Relaxed crystal structures

Ti2CdN (P63/mmc), no spin, relaxed in r2SCAN:
{"group": "P6_3/mmc", "cell": {"a": 3.058, "c": 14.079}, "sites": [["Ti", "4f", "1/3", "2/3", 0.5773], ["Cd", "2c", "1/3", "2/3", 0.25], ["N", "2a", 0, 0, 0]]}

Ti2HgN (P63/mmc), relaxed in PBEsol:
{"group": "P6_3/mmc", "cell": {"a": 3.061, "c": 13.648}, "sites": [["Ti", "4f", "1/3", "2/3", 0.5786], ["Hg", "2c", "1/3", "2/3", 0.25], ["N", "2a", 0, 0, 0]]}
